Relaxed crystal structures

YNiGaGe2 (Cmmm), relaxed in r2SCAN:
{"group": "Cmmm", "cell": {"a": 4.083, "b": 21.877, "c": 4.025}, "sites": [["Y", "4i", 0, 0.1684, 0], ["Ni", "4j", 0, 0.3876, 0.5], ["Ga", "4j", 0, 0.0559, 0.5], ["Ge", "4i", 0, 0.4428, 0], ["Ge", "4j", 0, 0.284, 0.5]]}

Y3Ni2 (Cmmm), relaxed in r2SCAN:
{"group": "Cmmm", "cell": {"a": 4.247, "b": 14.356, "c": 3.754}, "sites": [["Y", "2a", 0, 0, 0], ["Y", "4j", 0, 0.3462, 0.5], ["Ni", "4i", 0, 0.1996, 0]]}

Y3Ni2 (Cmmm), no spin, relaxed in r2SCAN:
{"group": "Cmmm", "cell": {"a": 4.219, "b": 14.209, "c": 3.796}, "sites": [["Y", "2a", 0, 0, 0], ["Y", "4j", 0, 0.3488, 0.5], ["Ni", "4i", 0, 0.2018, 0]]}

YNi (I41/amd), relaxed in r2SCAN:
{"group": "I4_1/amd", "origin": 2, "cell": {"a": 3.914, "c": 21.059}, "sites": [["Y", "8e", 0, 0.25, 0.1797], ["Ni", "8e", 0, 0.25, 0.0339]]}

Y5Ni4 (Immm), relaxed in r2SCAN:
{"group": "Immm", "cell": {"a": 4.163, "b": 24.678, "c": 3.787}, "sites": [["Y", "2a", 0, 0, 0], ["Y", "4g", 0, 0.4105, 0], ["Y", "4h", 0, 0.204, 0.5], ["Ni", "4g", 0, 0.1171, 0], ["Ni", "4h", 0, 0.3252, 0.5]]}
